Relaxed structures from a DFT study of the reaction SiH2Cl2(g) → SiHCl2* + H* (dissociative adsorption; SiHCl2 goes to the As atom and H to the Si atom) at the two atoms of one dimer (bare Si and bare As) on clean Si(001)-2×1

They can include metastable forms and reference structures, such as a clean host or a free molecule. Learned potentials proposed many of the starting structures, and made any amorphous part.

A slab (AsCl2H34Si112, net moment 1 μB), relaxed in r2SCAN+rVV10 with the first 64 atoms held:
149
Lattice="15.3748 0 0 0 15.3748 0 0 0 25" pbc="T T F"
H 1.922 0.789 6
H 5.766 0.789 6
H 9.609 0.789 6
H 13.453 0.789 6
H 1.922 3.055 6
H 5.766 3.055 6
H 9.609 3.055 6
H 13.453 3.055 6
H 1.922 4.633 6
H 5.766 4.633 6
H 9.609 4.633 6
H 13.453 4.633 6
H 1.922 6.899 6
H 5.766 6.899 6
H 9.609 6.899 6
H 13.453 6.899 6
H 1.922 8.476 6
H 5.766 8.476 6
H 9.609 8.476 6
H 13.453 8.476 6
H 1.922 10.742 6
H 5.766 10.742 6
H 9.609 10.742 6
H 13.453 10.742 6
H 1.922 12.32 6
H 5.766 12.32 6
H 9.609 12.32 6
H 13.453 12.32 6
H 1.922 14.586 6
H 5.766 14.586 6
H 9.609 14.586 6
H 13.453 14.586 6
Si 1.922 1.922 6.968
Si 5.766 1.922 6.968
Si 9.609 1.922 6.968
Si 13.453 1.922 6.968
Si 1.922 5.766 6.968
Si 5.766 5.766 6.968
Si 9.609 5.766 6.968
Si 13.453 5.766 6.968
Si 1.922 9.609 6.968
Si 5.766 9.609 6.968
Si 9.609 9.609 6.968
Si 13.453 9.609 6.968
Si 1.922 13.453 6.968
Si 5.766 13.453 6.968
Si 9.609 13.453 6.968
Si 13.453 13.453 6.968
Si 0 1.922 8.327
Si 3.844 1.922 8.327
Si 7.687 1.922 8.327
Si 11.531 1.922 8.327
Si 0 5.766 8.327
Si 3.844 5.766 8.327
Si 7.687 5.766 8.327
Si 11.531 5.766 8.327
Si 0 9.609 8.327
Si 3.844 9.609 8.327
Si 7.687 9.609 8.327
Si 11.531 9.609 8.327
Si 0 13.453 8.327
Si 3.844 13.453 8.327
Si 7.687 13.453 8.327
Si 11.531 13.453 8.327
Si 3.864 0 9.688
Si 7.626 0 9.684
Si 11.548 0 9.685
Si 15.314 0 9.681
Si 3.902 3.843 9.683
Si 7.671 3.841 9.686
Si 11.591 3.844 9.685
Si 15.353 3.845 9.688
Si 3.857 7.687 9.685
Si 7.624 7.687 9.673
Si 11.558 7.688 9.677
Si 15.313 7.687 9.678
Si 3.902 11.532 9.683
Si 7.671 11.533 9.687
Si 11.59 11.53 9.686
Si 15.353 11.53 9.688
Si 1.893 0 10.94
Si 9.58 0 10.944
Si 1.948 3.848 10.944
Si 9.636 3.84 10.949
Si 1.888 7.689 10.941
Si 9.583 7.689 10.916
Si 1.948 11.53 10.944
Si 9.634 11.534 10.951
Si 5.742 -0.001 11.148
Si 13.427 -0.001 11.139
Si 5.792 3.835 11.138
Si 13.476 3.852 11.149
Si 5.742 7.687 11.132
Si 13.433 7.688 11.138
Si 5.791 11.538 11.14
Si 13.475 11.522 11.149
Si 9.645 5.78 12.239
Si 9.639 9.596 12.246
Si 1.924 1.923 12.266
Si 9.614 1.917 12.278
Si 1.917 5.769 12.269
Si 1.918 9.609 12.268
Si 1.924 13.454 12.268
Si 9.614 13.458 12.278
Si 13.46 1.922 12.545
Si 5.75 5.765 12.533
Si 5.747 9.607 12.536
Si 13.461 13.452 12.546
Si 5.771 1.919 12.562
Si 13.45 5.778 12.56
Si 13.449 9.597 12.561
Si 5.771 13.453 12.563
Si 7.806 5.789 13.74
Si 0.11 1.816 13.8
Si 7.802 1.798 13.821
Si 3.736 2.025 13.806
Si 11.44 2.029 13.804
Si 3.725 5.661 13.792
Si 11.395 5.753 13.777
Si 0.106 5.89 13.811
Si 0.107 9.486 13.81
Si 7.798 9.586 13.75
Si 11.394 9.624 13.777
Si 3.723 9.705 13.792
Si 3.737 13.342 13.81
Si 11.44 13.344 13.805
Si 0.111 13.556 13.803
Si 7.802 13.574 13.821
Si 8.731 3.807 14.533
Si 0.983 3.854 14.528
Si 0.989 11.518 14.53
Si 8.733 11.567 14.536
Si 2.844 15.371 14.54
Si 10.56 -0.001 14.554
Si 2.899 7.682 14.64
Si 8.582 7.687 14.888
Si 10.944 3.89 15.202
As 10.983 7.688 15.184
Si 10.945 11.486 15.206
Si 0.621 0 15.262
Si 8.336 -0.001 15.282
Si 3.205 3.847 15.251
Si 0.618 7.688 15.302
Si 3.212 11.519 15.255
H 5.829 5.812 16.056
Cl 4.047 7.779 17.159
Si 5.614 6.425 17.378
H 6.759 7.202 17.876
Cl 5.101 5.017 18.742

A slab (AsCl2H34Si112, net moment 1 μB), relaxed in r2SCAN+rVV10 with the first 64 atoms held:
149
Lattice="15.3748 0 0 0 15.3748 0 0 0 25" pbc="T T F"
H 1.922 0.789 6
H 5.766 0.789 6
H 9.609 0.789 6
H 13.453 0.789 6
H 1.922 3.055 6
H 5.766 3.055 6
H 9.609 3.055 6
H 13.453 3.055 6
H 1.922 4.633 6
H 5.766 4.633 6
H 9.609 4.633 6
H 13.453 4.633 6
H 1.922 6.899 6
H 5.766 6.899 6
H 9.609 6.899 6
H 13.453 6.899 6
H 1.922 8.476 6
H 5.766 8.476 6
H 9.609 8.476 6
H 13.453 8.476 6
H 1.922 10.742 6
H 5.766 10.742 6
H 9.609 10.742 6
H 13.453 10.742 6
H 1.922 12.32 6
H 5.766 12.32 6
H 9.609 12.32 6
H 13.453 12.32 6
H 1.922 14.586 6
H 5.766 14.586 6
H 9.609 14.586 6
H 13.453 14.586 6
Si 1.922 1.922 6.968
Si 5.766 1.922 6.968
Si 9.609 1.922 6.968
Si 13.453 1.922 6.968
Si 1.922 5.766 6.968
Si 5.766 5.766 6.968
Si 9.609 5.766 6.968
Si 13.453 5.766 6.968
Si 1.922 9.609 6.968
Si 5.766 9.609 6.968
Si 9.609 9.609 6.968
Si 13.453 9.609 6.968
Si 1.922 13.453 6.968
Si 5.766 13.453 6.968
Si 9.609 13.453 6.968
Si 13.453 13.453 6.968
Si 0 1.922 8.327
Si 3.844 1.922 8.327
Si 7.687 1.922 8.327
Si 11.531 1.922 8.327
Si 0 5.766 8.327
Si 3.844 5.766 8.327
Si 7.687 5.766 8.327
Si 11.531 5.766 8.327
Si 0 9.609 8.327
Si 3.844 9.609 8.327
Si 7.687 9.609 8.327
Si 11.531 9.609 8.327
Si 0 13.453 8.327
Si 3.844 13.453 8.327
Si 7.687 13.453 8.327
Si 11.531 13.453 8.327
Si 3.864 0 9.688
Si 7.628 -0.001 9.685
Si 11.55 0.001 9.684
Si 15.312 -0.001 9.682
Si 3.905 3.842 9.682
Si 7.672 3.842 9.685
Si 11.589 3.844 9.686
Si 15.352 3.845 9.687
Si 3.857 7.687 9.686
Si 7.625 7.688 9.676
Si 11.555 7.687 9.679
Si 15.312 7.688 9.68
Si 3.904 11.532 9.681
Si 7.671 11.533 9.684
Si 11.591 11.53 9.684
Si 15.353 11.53 9.687
Si 1.892 0 10.941
Si 9.585 0.002 10.943
Si 1.95 3.845 10.939
Si 1.889 7.69 10.944
Si 9.583 7.69 10.924
Si 1.95 11.533 10.939
Si 9.636 11.536 10.946
Si 9.634 3.842 10.951
Si 5.793 3.834 11.139
Si 13.474 3.85 11.149
Si 5.741 7.687 11.135
Si 13.431 7.688 11.14
Si 5.792 11.535 11.137
Si 13.475 11.524 11.148
Si 5.742 15.372 11.148
Si 13.426 15.372 11.141
Si 9.638 5.778 12.247
Si 9.639 9.603 12.245
Si 1.924 1.924 12.265
Si 9.613 1.919 12.279
Si 1.919 5.765 12.27
Si 1.917 9.615 12.27
Si 1.924 13.453 12.269
Si 9.62 13.46 12.27
Si 13.457 1.92 12.547
Si 5.751 5.763 12.536
Si 5.75 9.609 12.539
Si 13.451 13.45 12.549
Si 5.773 1.918 12.562
Si 13.443 5.775 12.559
Si 13.436 9.601 12.561
Si 5.771 13.449 12.558
Si 7.804 9.583 13.748
Si 0.109 1.815 13.8
Si 7.802 1.791 13.823
Si 3.736 2.028 13.803
Si 11.436 2.025 13.806
Si 3.735 5.654 13.807
Si 11.392 5.747 13.78
Si 7.8 5.781 13.753
Si 0.101 5.874 13.805
Si 0.097 9.502 13.803
Si 11.386 9.638 13.784
Si 3.731 9.722 13.806
Si 3.739 13.342 13.808
Si 11.431 13.328 13.812
Si 0.105 13.558 13.8
Si 7.813 13.561 13.795
Si 0.99 3.846 14.537
Si 8.731 3.8 14.541
Si 2.854 7.688 14.537
Si 0.986 11.529 14.536
Si 2.85 15.372 14.537
Si 10.558 15.364 14.549
Si 8.714 11.561 14.581
Si 8.587 7.68 14.884
Si 10.945 3.884 15.209
As 10.986 7.689 15.177
Si 10.952 11.482 15.25
Si 0.626 -0.001 15.259
Si 3.216 3.839 15.267
Si 0.632 7.688 15.26
Si 3.211 11.531 15.271
Si 8.332 15.355 15.272
Cl 5.639 8.775 16.987
Cl 7.069 11.801 17.133
H 8.402 9.303 17.618
Si 7.083 9.892 17.904
H 6.765 9.992 19.336

A slab (AsCl2H34Si112, net moment 1 μB), relaxed in r2SCAN+rVV10 with the first 64 atoms held:
149
Lattice="15.3748 0 0 0 15.3748 0 0 0 25" pbc="T T F"
H 1.922 0.789 6
H 5.766 0.789 6
H 9.609 0.789 6
H 13.453 0.789 6
H 1.922 3.055 6
H 5.766 3.055 6
H 9.609 3.055 6
H 13.453 3.055 6
H 1.922 4.633 6
H 5.766 4.633 6
H 9.609 4.633 6
H 13.453 4.633 6
H 1.922 6.899 6
H 5.766 6.899 6
H 9.609 6.899 6
H 13.453 6.899 6
H 1.922 8.476 6
H 5.766 8.476 6
H 9.609 8.476 6
H 13.453 8.476 6
H 1.922 10.742 6
H 5.766 10.742 6
H 9.609 10.742 6
H 13.453 10.742 6
H 1.922 12.32 6
H 5.766 12.32 6
H 9.609 12.32 6
H 13.453 12.32 6
H 1.922 14.586 6
H 5.766 14.586 6
H 9.609 14.586 6
H 13.453 14.586 6
Si 1.922 1.922 6.968
Si 5.766 1.922 6.968
Si 9.609 1.922 6.968
Si 13.453 1.922 6.968
Si 1.922 5.766 6.968
Si 5.766 5.766 6.968
Si 9.609 5.766 6.968
Si 13.453 5.766 6.968
Si 1.922 9.609 6.968
Si 5.766 9.609 6.968
Si 9.609 9.609 6.968
Si 13.453 9.609 6.968
Si 1.922 13.453 6.968
Si 5.766 13.453 6.968
Si 9.609 13.453 6.968
Si 13.453 13.453 6.968
Si 0 1.922 8.327
Si 3.844 1.922 8.327
Si 7.687 1.922 8.327
Si 11.531 1.922 8.327
Si 0 5.766 8.327
Si 3.844 5.766 8.327
Si 7.687 5.766 8.327
Si 11.531 5.766 8.327
Si 0 9.609 8.327
Si 3.844 9.609 8.327
Si 7.687 9.609 8.327
Si 11.531 9.609 8.327
Si 0 13.453 8.327
Si 3.844 13.453 8.327
Si 7.687 13.453 8.327
Si 11.531 13.453 8.327
Si 3.862 0 9.687
Si 7.626 0 9.683
Si 11.548 0 9.686
Si 15.313 0 9.682
Si 3.903 3.843 9.682
Si 7.673 3.842 9.685
Si 11.593 3.844 9.687
Si 15.353 3.845 9.689
Si 3.857 7.687 9.685
Si 7.625 7.687 9.673
Si 11.558 7.688 9.679
Si 15.312 7.687 9.678
Si 3.902 11.532 9.682
Si 7.673 11.533 9.685
Si 11.59 11.53 9.688
Si 15.35 11.531 9.687
Si 1.893 0.001 10.941
Si 9.58 0 10.944
Si 1.949 3.847 10.944
Si 1.888 7.688 10.94
Si 9.583 7.69 10.918
Si 1.945 11.536 10.938
Si 9.637 3.841 10.95
Si 9.635 11.533 10.953
Si 13.427 -0.001 11.141
Si 5.794 3.836 11.136
Si 5.743 7.686 11.131
Si 13.433 7.687 11.141
Si 5.793 11.536 11.135
Si 5.741 15.373 11.145
Si 13.477 3.852 11.154
Si 13.475 11.523 11.153
Si 9.644 5.78 12.242
Si 9.636 9.596 12.25
Si 1.926 1.922 12.266
Si 9.614 1.918 12.277
Si 1.92 5.768 12.271
Si 1.914 9.615 12.258
Si 1.926 13.454 12.27
Si 9.613 13.458 12.278
Si 5.753 5.763 12.533
Si 5.751 9.608 12.532
Si 5.77 1.92 12.556
Si 13.459 1.92 12.55
Si 13.451 5.779 12.566
Si 13.449 9.596 12.566
Si 5.77 13.451 12.557
Si 13.459 13.453 12.552
Si 7.805 5.789 13.743
Si 0.112 1.813 13.802
Si 7.798 1.8 13.816
Si 3.739 2.024 13.804
Si 11.436 2.026 13.808
Si 3.734 5.656 13.797
Si 11.394 5.753 13.78
Si 0.111 5.886 13.815
Si 0.112 9.49 13.811
Si 7.795 9.583 13.756
Si 11.392 9.623 13.781
Si 3.723 9.712 13.776
Si 3.741 13.338 13.809
Si 11.436 13.347 13.809
Si 0.112 13.556 13.806
Si 7.798 13.57 13.817
Si 0.987 3.849 14.531
Si 8.73 3.806 14.533
Si 0.995 11.522 14.535
Si 8.728 11.564 14.539
Si 2.856 15.368 14.542
Si 10.546 -0.001 14.558
Si 2.885 7.685 14.576
Si 8.575 7.685 14.898
Si 10.941 3.889 15.204
As 10.979 7.687 15.188
Si 10.942 11.486 15.207
Si 3.209 3.841 15.254
Si 0.64 7.689 15.295
Si 3.221 11.515 15.257
Si 0.632 15.373 15.261
Si 8.317 15.373 15.278
H 5.909 5.526 16.211
Cl 4.797 8.061 16.992
Si 5.81 6.32 17.451
H 7.119 6.707 18.002
Cl 4.764 5.278 18.844
